Relaxed crystal structures

P3O6N (P-62c), relaxed in r2SCAN:
{"group": "P-62c", "cell": {"a": 7.228, "c": 5.014}, "sites": [["P", "6h", 0.7333, 0.1385, 0.25], ["N", "2d", "2/3", "1/3", 0.25], ["O", "6h", 0.9611, 0.2263, 0.25], ["O", "6g", 0.6022, 0, 0]]}

ScIn3O6 (R-3), relaxed in r2SCANh:
{"group": "R-3", "cell": {"a": 9.077, "c": 10.694}, "sites": [["In", "18f", 0.0417, 0.2675, 0.2072], ["Sc", "3a", 0, 0, 0], ["Sc", "3b", 0, 0, 0.5], ["O", "18f", 0.0228, 0.2106, 0.4004], ["O", "18f", 0.0246, 0.188, 0.876]]}

InGa3O6 (P-1), relaxed in r2SCANh:
{"group": "P-1", "cell": {"a": 6.508, "b": 6.261, "c": 5.87, "alpha": 90.14, "beta": 102.6, "gamma": 75.98}, "sites": [["Ga", "2i", 0.1744, 0.9529, 0.7916], ["Ga", "2i", 0.1834, 0.4565, 0.7914], ["In", "2i", 0.6835, 0.8268, 0.69], ["Ga", "2i", 0.69, 0.3294, 0.6879], ["O", "2i", 0.3251, 0.9004, 0.0975], ["O", "2i", 0.3182, 0.4393, 0.0993], ["O", "2i", 0.3328, 0.9027, 0.5587], ["O", "2i", 0.3527, 0.4239, 0.5702], ["O", "2i", 0.9813, 0.7535, 0.249], ["O", "2i", 0.9788, 0.2577, 0.2601]]}

Ga3BO6 (Pnma), relaxed in r2SCANh:
{"group": "Pbnm", "cell": {"a": 4.397, "b": 9.854, "c": 8.391}, "sites": [["Ga", "8d", 0.9778, 0.6284, 0.4353], ["Ga", "4c", 0.9743, 0.9138, 0.25], ["B", "4c", 0.4081, 0.7156, 0.25], ["O", "4c", 0.7341, 0.7176, 0.25], ["O", "4c", 0.2708, 0.5787, 0.25], ["O", "8d", 0.2544, 0.7857, 0.1104], ["O", "8d", 0.7329, 0.9645, 0.0805]]}

Sc3BO6 (Pnma), relaxed in r2SCANh:
{"group": "Pbnm", "cell": {"a": 4.558, "b": 10.594, "c": 8.928}, "sites": [["Sc", "8d", 0.981, 0.6303, 0.4349], ["Sc", "4c", 0.9832, 0.9142, 0.25], ["B", "4c", 0.4081, 0.7196, 0.25], ["O", "4c", 0.725, 0.7213, 0.25], ["O", "4c", 0.2788, 0.5892, 0.25], ["O", "8d", 0.2712, 0.7843, 0.1167], ["O", "8d", 0.73, 0.9658, 0.082]]}
